Relaxed structures from a DFT study of CH3C(CH)(O)C(CH)CH2 adsorbed on Ru(10-11)

They can include metastable forms and reference structures, such as a clean host or a free molecule. Learned potentials proposed many of the starting structures, and made any amorphous part.

A slab (C6H7ORu56), relaxed in rev-vdW-DF2 with the first 28 atoms held:
70
Lattice="9.7555 0 0 -4.8777 9.4871 0 0 0 25" pbc="T T F"
Ru 3.493 0 6
Ru 8.371 1.355 6
Ru 3.493 2.711 6
Ru -1.385 4.066 6
Ru 3.493 5.421 6
Ru -1.385 6.777 6
Ru 3.493 8.132 6
Ru 0.866 0 6.343
Ru 5.743 1.355 6.343
Ru 0.866 2.711 6.343
Ru 5.744 4.066 6.343
Ru 0.866 5.421 6.343
Ru 5.744 6.777 6.343
Ru 0.866 8.132 6.343
Ru 7.241 0 8.058
Ru 2.363 1.355 8.058
Ru 7.241 2.711 8.058
Ru 2.363 4.066 8.058
Ru -2.515 5.421 8.058
Ru 2.363 6.777 8.058
Ru -2.515 8.132 8.058
Ru 4.614 0 8.401
Ru -0.264 1.355 8.401
Ru 4.614 2.711 8.401
Ru -0.264 4.066 8.401
Ru 4.614 5.421 8.401
Ru -0.264 6.777 8.401
Ru 4.614 8.132 8.401
Ru 1.239 2.728 10.14
Ru 1.241 5.419 10.128
Ru 1.216 8.125 10.147
Ru 1.212 0.002 10.15
Ru 6.107 1.367 10.155
Ru 6.103 4.075 10.161
Ru 6.098 6.767 10.167
Ru 8.363 2.686 10.443
Ru 8.337 0.002 10.497
Ru 3.502 1.368 10.479
Ru 3.493 4.074 10.504
Ru -1.397 5.424 10.466
Ru 3.47 6.788 10.463
Ru -1.408 8.133 10.488
Ru 0.132 1.37 12.124
Ru 0.1 4.059 12.122
Ru 0.14 6.76 12.143
Ru 5.016 8.159 12.131
Ru 0.123 9.468 12.133
Ru 4.999 2.67 12.226
Ru 5.059 5.457 12.277
Ru 2.337 0.016 12.411
Ru 7.255 1.328 12.434
Ru 7.304 4.086 12.447
Ru -2.477 6.843 12.436
Ru 2.331 8.144 12.412
Ru 2.322 2.635 12.485
Ru 2.261 5.459 12.57
O 3.769 5.81 13.92
C 2.418 3.941 14.039
C 6.138 4.708 13.963
C 5.006 3.809 14.226
C 5.198 2.398 14.381
C 3.706 4.507 14.63
H 6.205 2.067 14.679
H 6.44 5.432 14.74
H 4.383 1.804 14.806
H 1.598 3.84 14.768
C 3.641 4.767 16.126
H 2.768 5.395 16.356
H 4.55 5.28 16.473
H 3.544 3.812 16.664

A slab (C6H7ORu56), relaxed in rev-vdW-DF2 with the first 28 atoms held:
70
Lattice="9.7555 0 0 -4.8777 9.4871 0 0 0 25" pbc="T T F"
Ru 3.493 0 6
Ru 8.371 1.355 6
Ru 3.493 2.711 6
Ru -1.385 4.066 6
Ru 3.493 5.421 6
Ru -1.385 6.777 6
Ru 3.493 8.132 6
Ru 0.866 0 6.343
Ru 5.743 1.355 6.343
Ru 0.866 2.711 6.343
Ru 5.744 4.066 6.343
Ru 0.866 5.421 6.343
Ru 5.744 6.777 6.343
Ru 0.866 8.132 6.343
Ru 7.241 0 8.058
Ru 2.363 1.355 8.058
Ru 7.241 2.711 8.058
Ru 2.363 4.066 8.058
Ru -2.515 5.421 8.058
Ru 2.363 6.777 8.058
Ru -2.515 8.132 8.058
Ru 4.614 0 8.401
Ru -0.264 1.355 8.401
Ru 4.614 2.711 8.401
Ru -0.264 4.066 8.401
Ru 4.614 5.421 8.401
Ru -0.264 6.777 8.401
Ru 4.614 8.132 8.401
Ru 1.236 0.003 10.123
Ru 6.117 1.371 10.141
Ru 1.223 2.716 10.142
Ru 6.092 6.776 10.144
Ru 6.109 4.073 10.156
Ru 1.218 5.409 10.153
Ru 1.208 8.141 10.154
Ru -1.404 5.451 10.446
Ru 3.498 1.367 10.496
Ru -1.394 2.733 10.479
Ru 3.469 4.048 10.499
Ru 3.457 6.782 10.488
Ru -1.404 8.14 10.486
Ru 3.478 9.479 10.459
Ru 0.126 1.353 12.121
Ru 0.139 6.788 12.124
Ru 5.013 8.147 12.123
Ru 0.118 9.477 12.135
Ru 5.032 2.691 12.182
Ru 4.986 5.444 12.153
Ru 0.136 4.08 12.266
Ru 2.366 5.467 12.426
Ru -2.551 6.797 12.408
Ru 2.35 8.132 12.423
Ru -2.513 9.455 12.408
Ru 2.395 2.718 12.455
Ru 7.265 1.298 12.603
Ru 7.144 4.163 12.588
C 0.449 2.517 13.744
C 6.519 2.792 13.975
O -1.055 4.289 13.953
H 1.393 2.445 14.372
C 7.749 2.15 14.471
H 5.587 2.734 14.575
C -0.748 3.011 14.6
C 7.714 0.752 14.732
H 8.651 0.236 14.959
H 6.807 0.3 15.142
C -0.398 3.289 16.052
H 0.455 3.982 16.099
H -0.129 2.351 16.56
H -1.257 3.74 16.57

A slab (C6H7ORu56), relaxed in rev-vdW-DF2 with the first 28 atoms held:
70
Lattice="9.7555 0 0 -4.8777 9.4871 0 0 0 25" pbc="T T F"
Ru 3.493 0 6
Ru 8.371 1.355 6
Ru 3.493 2.711 6
Ru -1.385 4.066 6
Ru 3.493 5.421 6
Ru -1.385 6.777 6
Ru 3.493 8.132 6
Ru 0.866 0 6.343
Ru 5.743 1.355 6.343
Ru 0.866 2.711 6.343
Ru 5.744 4.066 6.343
Ru 0.866 5.421 6.343
Ru 5.744 6.777 6.343
Ru 0.866 8.132 6.343
Ru 7.241 0 8.058
Ru 2.363 1.355 8.058
Ru 7.241 2.711 8.058
Ru 2.363 4.066 8.058
Ru -2.515 5.421 8.058
Ru 2.363 6.777 8.058
Ru -2.515 8.132 8.058
Ru 4.614 0 8.401
Ru -0.264 1.355 8.401
Ru 4.614 2.711 8.401
Ru -0.264 4.066 8.401
Ru 4.614 5.421 8.401
Ru -0.264 6.777 8.401
Ru 4.614 8.132 8.401
Ru 1.232 0 10.148
Ru 6.093 1.364 10.146
Ru 1.235 2.708 10.128
Ru 1.224 5.427 10.14
Ru 6.105 6.795 10.14
Ru 1.228 8.145 10.139
Ru 6.11 4.073 10.169
Ru 8.362 0.016 10.477
Ru 3.486 1.349 10.502
Ru -1.404 2.733 10.49
Ru 3.466 4.061 10.48
Ru -1.394 5.44 10.482
Ru 3.456 6.772 10.472
Ru -1.415 8.134 10.497
Ru 0.16 1.352 12.128
Ru 5.024 2.724 12.135
Ru 4.99 5.428 12.119
Ru 4.991 8.146 12.115
Ru 5.051 0.044 12.168
Ru 0.125 4.072 12.161
Ru 0.171 6.821 12.23
Ru 7.261 1.398 12.418
Ru 2.362 2.689 12.417
Ru 2.417 8.181 12.43
Ru 2.365 0.04 12.541
Ru 7.259 4.021 12.523
Ru 2.4 5.414 12.459
Ru -2.607 6.734 12.52
C 0.322 5.316 13.752
C -2.132 8.103 13.99
O -2.124 5.381 14.07
C 0.38 8.136 14.064
C -0.861 7.384 14.16
H 0.193 9.238 14.223
H 1.258 5.26 14.388
C -0.854 5.881 14.584
H 1.247 7.821 14.672
H -2.835 8.098 14.84
C -0.796 5.59 16.072
H -0.808 4.502 16.235
H 0.126 6.003 16.507
H -1.662 6.037 16.58

A slab (C6H7ORu56), relaxed in rev-vdW-DF2 with the first 28 atoms held:
70
Lattice="9.7555 0 0 -4.8777 9.4871 0 0 0 25" pbc="T T F"
Ru 3.493 0 6
Ru 8.371 1.355 6
Ru 3.493 2.711 6
Ru -1.385 4.066 6
Ru 3.493 5.421 6
Ru -1.385 6.777 6
Ru 3.493 8.132 6
Ru 0.866 0 6.343
Ru 5.743 1.355 6.343
Ru 0.866 2.711 6.343
Ru 5.744 4.066 6.343
Ru 0.866 5.421 6.343
Ru 5.744 6.777 6.343
Ru 0.866 8.132 6.343
Ru 7.241 0 8.058
Ru 2.363 1.355 8.058
Ru 7.241 2.711 8.058
Ru 2.363 4.066 8.058
Ru -2.515 5.421 8.058
Ru 2.363 6.777 8.058
Ru -2.515 8.132 8.058
Ru 4.614 0 8.401
Ru -0.264 1.355 8.401
Ru 4.614 2.711 8.401
Ru -0.264 4.066 8.401
Ru 4.614 5.421 8.401
Ru -0.264 6.777 8.401
Ru 4.614 8.132 8.401
Ru 6.098 1.36 10.108
Ru 6.085 4.058 10.146
Ru -3.628 9.484 10.126
Ru 1.212 2.7 10.174
Ru 1.205 5.427 10.154
Ru 6.1 6.789 10.162
Ru 1.243 8.145 10.151
Ru -1.386 8.095 10.44
Ru 8.388 0.025 10.497
Ru 3.48 1.365 10.46
Ru 8.331 2.714 10.482
Ru 3.46 4.073 10.488
Ru -1.421 5.422 10.503
Ru 3.486 6.805 10.497
Ru 4.974 0.001 12.113
Ru 5.012 2.69 12.136
Ru 0.143 4.096 12.138
Ru 5.009 5.409 12.131
Ru 0.138 6.796 12.13
Ru 5.005 8.091 12.213
Ru 0.158 1.4 12.288
Ru 2.418 0.033 12.433
Ru 2.402 2.775 12.44
Ru 7.199 4.069 12.412
Ru 2.338 5.444 12.411
Ru -2.497 6.753 12.439
Ru 2.333 8.077 12.492
Ru 7.178 1.409 12.565
C 8.672 1.885 13.892
C 1.284 0.712 13.957
O 2.536 9.436 14.048
C -4.73 9.303 14.213
C 5.2 7.882 14.353
H -1.017 2.8 14.5
C 8.628 0.549 14.638
H -3.551 7.546 14.663
H 1.612 1.405 14.751
H 4.385 7.302 14.797
C 8.431 0.595 16.141
H 7.54 1.193 16.383
H 3.422 9.067 16.542
H -0.447 1.055 16.62

A slab (C6H7ORu56), relaxed in rev-vdW-DF2 with the first 28 atoms held:
70
Lattice="9.7555 0 0 -4.8777 9.4871 0 0 0 25" pbc="T T F"
Ru 3.493 0 6
Ru 8.371 1.355 6
Ru 3.493 2.711 6
Ru -1.385 4.066 6
Ru 3.493 5.421 6
Ru -1.385 6.777 6
Ru 3.493 8.132 6
Ru 0.866 0 6.343
Ru 5.743 1.355 6.343
Ru 0.866 2.711 6.343
Ru 5.744 4.066 6.343
Ru 0.866 5.421 6.343
Ru 5.744 6.777 6.343
Ru 0.866 8.132 6.343
Ru 7.241 0 8.058
Ru 2.363 1.355 8.058
Ru 7.241 2.711 8.058
Ru 2.363 4.066 8.058
Ru -2.515 5.421 8.058
Ru 2.363 6.777 8.058
Ru -2.515 8.132 8.058
Ru 4.614 0 8.401
Ru -0.264 1.355 8.401
Ru 4.614 2.711 8.401
Ru -0.264 4.066 8.401
Ru 4.614 5.421 8.401
Ru -0.264 6.777 8.401
Ru 4.614 8.132 8.401
Ru 6.116 1.373 10.108
Ru 6.074 4.061 10.073
Ru 6.092 6.772 10.143
Ru 1.234 0.003 10.15
Ru 1.24 2.719 10.158
Ru 1.211 5.421 10.158
Ru 1.209 8.147 10.152
Ru 3.494 1.332 10.448
Ru 8.356 0.038 10.507
Ru -1.382 2.736 10.537
Ru 3.468 4.088 10.453
Ru -1.412 5.403 10.51
Ru 3.462 6.787 10.486
Ru -1.41 8.135 10.503
Ru 5.048 0.021 12.126
Ru 5.076 2.717 12.099
Ru 5.031 5.401 12.131
Ru 4.988 8.111 12.128
Ru 0.154 1.311 12.188
Ru 0.126 6.801 12.155
Ru 2.473 2.761 12.42
Ru 0.167 4.064 12.351
Ru 2.382 5.479 12.419
Ru -2.551 6.794 12.408
Ru 2.331 8.114 12.419
Ru 7.211 4.142 12.518
Ru -2.495 9.454 12.457
Ru 7.237 1.333 12.616
C 1.299 3.259 13.98
C -1.222 3.975 14.013
C 0.742 0.783 14.24
C 0.358 2.169 14.255
O 7.754 1.666 14.428
H 1.83 0.598 14.451
H 0.074 0.058 14.717
H -1.163 4.852 14.679
C -1.011 2.638 14.758
H 1.6 3.931 14.801
C -1.034 2.799 16.278
H 7.745 3.201 16.588
H -0.246 3.494 16.603
H -0.879 1.826 16.766
